Relaxed surfaces of ZnGeN2 (Pna21)

Miller indices refer to the conventional cell with roughly a = 5.5 Å, b = 6.4 Å, c = 5.2 Å. A slab's termination, or an adsorbate's site, needn't be the most stable one. Unless it was free, the lattice is the bulk crystal's, which may come from another functional.

A (010) slab with O added as an adsorbate (8 Ge, 16 N, 1 O and 8 Zn atoms), relaxed in r2SCAN+rVV10 with the first 20 atoms held:
33
Lattice="5.1764 0 0 0 5.4333 0 0 0 25.3501" pbc="T T F"
N 2.014 3.18 5.641
Zn 0.137 3.287 5.943
N 4.419 5.045 5.935
Ge 2.666 4.75 6.07
N 1.839 0.395 7.31
Zn 2.584 2.251 7.337
Ge 5.153 0.441 7.399
N 4.603 2.205 7.505
N 4.612 4.929 8.932
Ge 5.17 3.155 9.018
N 1.854 3.095 9.099
Zn 2.578 5.001 9.055
N 4.438 2.376 10.525
Zn 5.164 0.474 10.624
Ge 2.58 2.326 10.614
N 2.019 0.557 10.728
N 2.019 3.274 12.122
Zn 5.164 3.191 12.226
Ge 2.58 5.043 12.236
N 4.438 5.093 12.325
N 1.846 0.393 13.74
Ge 5.162 0.433 13.845
Zn 2.581 2.289 13.804
N 4.61 2.206 13.92
N 4.605 4.908 15.341
Zn 2.583 4.989 15.424
N 1.831 3.119 15.532
Ge 5.142 3.137 15.461
Ge 2.65 2.241 16.92
N 4.441 2.295 16.922
Zn 5.011 0.396 17.153
N 2.038 0.507 17.2
O 3.033 5.177 17.852

A (010) slab with O added as an adsorbate (8 Ge, 16 N, 1 O and 8 Zn atoms), relaxed in r2SCAN+rVV10 with the first 20 atoms held:
33
Lattice="5.1764 0 0 0 5.4333 0 0 0 25.3501" pbc="T T F"
N 2.014 3.18 5.641
Zn 0.137 3.287 5.943
N 4.419 5.045 5.935
Ge 2.666 4.75 6.07
N 1.839 0.395 7.31
Zn 2.584 2.251 7.337
Ge 5.153 0.441 7.399
N 4.603 2.205 7.505
N 4.612 4.929 8.932
Ge 5.17 3.155 9.018
N 1.854 3.095 9.099
Zn 2.578 5.001 9.055
N 4.438 2.376 10.525
Zn 5.164 0.474 10.624
Ge 2.58 2.326 10.614
N 2.019 0.557 10.728
N 2.019 3.274 12.122
Zn 5.164 3.191 12.226
Ge 2.58 5.043 12.236
N 4.438 5.093 12.325
N 1.853 0.379 13.753
Ge 5.175 0.439 13.829
Zn 2.57 2.284 13.812
N 4.606 2.207 13.907
N 4.586 4.933 15.346
Ge 5.171 3.19 15.377
N 1.837 3.14 15.519
Zn 2.57 5.014 15.561
N 4.396 2.244 16.783
Ge 2.515 2.136 16.914
Zn 0.107 0.467 16.976
N 1.985 0.486 17.234
O 3.747 3.105 17.867

A (010) slab with O added as an adsorbate (8 Ge, 16 N, 1 O and 8 Zn atoms, net moment 2 μB), relaxed in r2SCAN+rVV10 with the first 20 atoms held:
33
Lattice="5.1764 0 0 0 5.4333 0 0 0 25.3501" pbc="T T F"
N 2.014 3.18 5.641
Zn 0.137 3.287 5.943
N 4.419 5.045 5.935
Ge 2.666 4.75 6.07
N 1.839 0.395 7.31
Zn 2.584 2.251 7.337
Ge 5.153 0.441 7.399
N 4.603 2.205 7.505
N 4.612 4.929 8.932
Ge 5.17 3.155 9.018
N 1.854 3.095 9.099
Zn 2.578 5.001 9.055
N 4.438 2.376 10.525
Zn 5.164 0.474 10.624
Ge 2.58 2.326 10.614
N 2.019 0.557 10.728
N 2.019 3.274 12.122
Zn 5.164 3.191 12.226
Ge 2.58 5.043 12.236
N 4.438 5.093 12.325
N 1.847 0.389 13.739
Ge 5.163 0.453 13.827
Zn 2.575 2.298 13.829
N 4.611 2.223 13.927
N 4.594 4.932 15.341
N 1.844 3.119 15.52
Ge 5.162 3.167 15.462
Zn 2.579 5.005 15.451
Zn 0.015 0.605 16.898
N 1.937 0.665 16.952
Ge 2.622 2.375 17.048
N 4.437 2.39 16.953
O 2.171 3.322 18.477

A (010) slab with S added as an adsorbate (8 Ge, 16 N, 1 S and 8 Zn atoms), relaxed in r2SCAN+rVV10 with the first 20 atoms held:
33
Lattice="5.1764 0 0 0 5.4333 0 0 0 25.3501" pbc="T T F"
N 2.014 3.18 5.641
Zn 0.137 3.287 5.943
N 4.419 5.045 5.935
Ge 2.666 4.75 6.07
N 1.839 0.395 7.31
Zn 2.584 2.251 7.337
Ge 5.153 0.441 7.399
N 4.603 2.205 7.505
N 4.612 4.929 8.932
Ge 5.17 3.155 9.018
N 1.854 3.095 9.099
Zn 2.578 5.001 9.055
N 4.438 2.376 10.525
Zn 5.164 0.474 10.624
Ge 2.58 2.326 10.614
N 2.019 0.557 10.728
N 2.019 3.274 12.122
Zn 5.164 3.191 12.226
Ge 2.58 5.043 12.236
N 4.438 5.093 12.325
N 1.844 0.395 13.741
Ge 5.159 0.431 13.845
Zn 2.583 2.294 13.812
N 4.612 2.204 13.914
N 4.598 4.902 15.338
Zn 2.572 5.024 15.43
N 1.836 3.125 15.533
Ge 5.149 3.13 15.454
N 4.457 2.257 16.899
Ge 2.672 2.351 16.975
Zn 5.077 0.392 17.139
N 1.97 0.595 17.221
S 2.975 4.957 18.227

A (010) slab with S added as an adsorbate (8 Ge, 16 N, 1 S and 8 Zn atoms), relaxed in r2SCAN+rVV10 with the first 20 atoms held:
33
Lattice="5.1764 0 0 0 5.4333 0 0 0 25.3501" pbc="T T F"
N 2.014 3.18 5.641
Zn 0.137 3.287 5.943
N 4.419 5.045 5.935
Ge 2.666 4.75 6.07
N 1.839 0.395 7.31
Zn 2.584 2.251 7.337
Ge 5.153 0.441 7.399
N 4.603 2.205 7.505
N 4.612 4.929 8.932
Ge 5.17 3.155 9.018
N 1.854 3.095 9.099
Zn 2.578 5.001 9.055
N 4.438 2.376 10.525
Zn 5.164 0.474 10.624
Ge 2.58 2.326 10.614
N 2.019 0.557 10.728
N 2.019 3.274 12.122
Zn 5.164 3.191 12.226
Ge 2.58 5.043 12.236
N 4.438 5.093 12.325
N 1.854 0.389 13.749
Ge 0 0.431 13.831
Zn 2.57 2.291 13.818
N 4.604 2.198 13.913
N 4.583 4.918 15.328
Ge 0.001 3.173 15.374
N 1.847 3.169 15.522
Zn 2.565 5.055 15.563
N 4.422 2.267 16.832
Zn 0.054 0.382 17.028
Ge 2.512 2.199 16.953
N 1.957 0.546 17.219
S 3.999 3.397 18.222

A (010) slab (8 Ge, 16 N and 8 Zn atoms), relaxed in r2SCAN+rVV10 with the first 20 atoms held:
32
Lattice="5.1764 0 0 0 5.4333 0 0 0 25.3501" pbc="T T F"
N 2.014 3.18 5.641
Zn 0.137 3.287 5.943
N 4.419 5.045 5.935
Ge 2.666 4.75 6.07
N 1.839 0.395 7.31
Zn 2.584 2.251 7.337
Ge 5.153 0.441 7.399
N 4.603 2.205 7.505
N 4.612 4.929 8.932
Ge 5.17 3.155 9.018
N 1.854 3.095 9.099
Zn 2.578 5.001 9.055
N 4.438 2.376 10.525
Zn 5.164 0.474 10.624
Ge 2.58 2.326 10.614
N 2.019 0.557 10.728
N 2.019 3.274 12.122
Zn 5.164 3.191 12.226
Ge 2.58 5.043 12.236
N 4.438 5.093 12.325
N 1.853 0.378 13.751
Ge 5.17 0.439 13.832
Zn 2.576 2.285 13.795
N 4.611 2.213 13.919
N 4.601 4.922 15.345
N 1.837 3.113 15.54
Ge 5.151 3.159 15.451
Zn 2.582 4.969 15.512
Ge 2.664 2.034 16.78
Zn 0.133 0.572 16.906
N 4.416 2.33 16.915
N 2.011 0.464 17.207

A (010) slab (8 Ge, 16 N and 8 Zn atoms), relaxed in HSE06+D4 with the first 20 atoms held:
32
Lattice="5.1764 0 0 0 5.4333 0 0 0 25.3501" pbc="T T F"
N 2.014 3.18 5.641
Zn 0.137 3.287 5.943
N 4.419 5.045 5.935
Ge 2.666 4.75 6.07
N 1.839 0.395 7.31
Zn 2.584 2.251 7.337
Ge 5.153 0.441 7.399
N 4.603 2.205 7.505
N 4.612 4.929 8.932
Ge 5.17 3.155 9.018
N 1.854 3.095 9.099
Zn 2.578 5.001 9.055
N 4.438 2.376 10.525
Zn 5.164 0.474 10.624
Ge 2.58 2.326 10.614
N 2.019 0.557 10.728
N 2.019 3.274 12.122
Zn 5.164 3.191 12.226
Ge 2.58 5.043 12.236
N 4.438 5.093 12.325
N 1.85 0.376 13.739
Ge 5.172 0.436 13.823
Zn 2.579 2.279 13.784
N 4.615 2.204 13.912
N 4.61 4.916 15.325
Ge 5.154 3.156 15.43
N 1.834 3.108 15.524
Zn 2.586 4.961 15.495
Ge 2.668 2.033 16.743
Zn 0.129 0.571 16.894
N 4.412 2.333 16.886
N 2.012 0.478 17.182

A (010) slab with O added as an adsorbate (8 Ge, 16 N, 1 O and 8 Zn atoms), relaxed in HSE06+D4 with the first 20 atoms held:
33
Lattice="5.1764 0 0 0 5.4333 0 0 0 25.3501" pbc="T T F"
N 2.014 3.18 5.641
Zn 0.137 3.287 5.943
N 4.419 5.045 5.935
Ge 2.666 4.75 6.07
N 1.839 0.395 7.31
Zn 2.584 2.251 7.337
Ge 5.153 0.441 7.399
N 4.603 2.205 7.505
N 4.612 4.929 8.932
Ge 5.17 3.155 9.018
N 1.854 3.095 9.099
Zn 2.578 5.001 9.055
N 4.438 2.376 10.525
Zn 5.164 0.474 10.624
Ge 2.58 2.326 10.614
N 2.019 0.557 10.728
N 2.019 3.274 12.122
Zn 5.164 3.191 12.226
Ge 2.58 5.043 12.236
N 4.438 5.093 12.325
N 1.842 0.386 13.729
Ge 5.165 0.428 13.837
Zn 2.582 2.279 13.786
N 4.615 2.195 13.913
N 4.612 4.898 15.319
Ge 5.143 3.133 15.438
Zn 2.581 4.977 15.415
N 1.824 3.111 15.52
Ge 2.667 2.192 16.835
N 4.439 2.297 16.893
Zn 5.001 0.387 17.149
N 2.042 0.514 17.184
O 3.049 5.2 17.847

A (010) slab with S added as an adsorbate (8 Ge, 16 N, 1 S and 8 Zn atoms), relaxed in HSE06+D4 with the first 20 atoms held:
33
Lattice="5.1764 0 0 0 5.4333 0 0 0 25.3501" pbc="T T F"
N 2.014 3.18 5.641
Zn 0.137 3.287 5.943
N 4.419 5.045 5.935
Ge 2.666 4.75 6.07
N 1.839 0.395 7.31
Zn 2.584 2.251 7.337
Ge 5.153 0.441 7.399
N 4.603 2.205 7.505
N 4.612 4.929 8.932
Ge 5.17 3.155 9.018
N 1.854 3.095 9.099
Zn 2.578 5.001 9.055
N 4.438 2.376 10.525
Zn 5.164 0.474 10.624
Ge 2.58 2.326 10.614
N 2.019 0.557 10.728
N 2.019 3.274 12.122
Zn 5.164 3.191 12.226
Ge 2.58 5.043 12.236
N 4.438 5.093 12.325
N 1.842 0.391 13.73
Ge 5.164 0.428 13.834
Zn 2.584 2.287 13.797
N 4.618 2.194 13.909
N 4.608 4.893 15.315
Ge 5.15 3.127 15.434
Zn 2.576 5.009 15.414
N 1.83 3.118 15.523
Ge 2.679 2.324 16.927
N 4.455 2.264 16.876
Zn 5.082 0.395 17.118
N 1.976 0.603 17.201
S 2.974 4.949 18.181
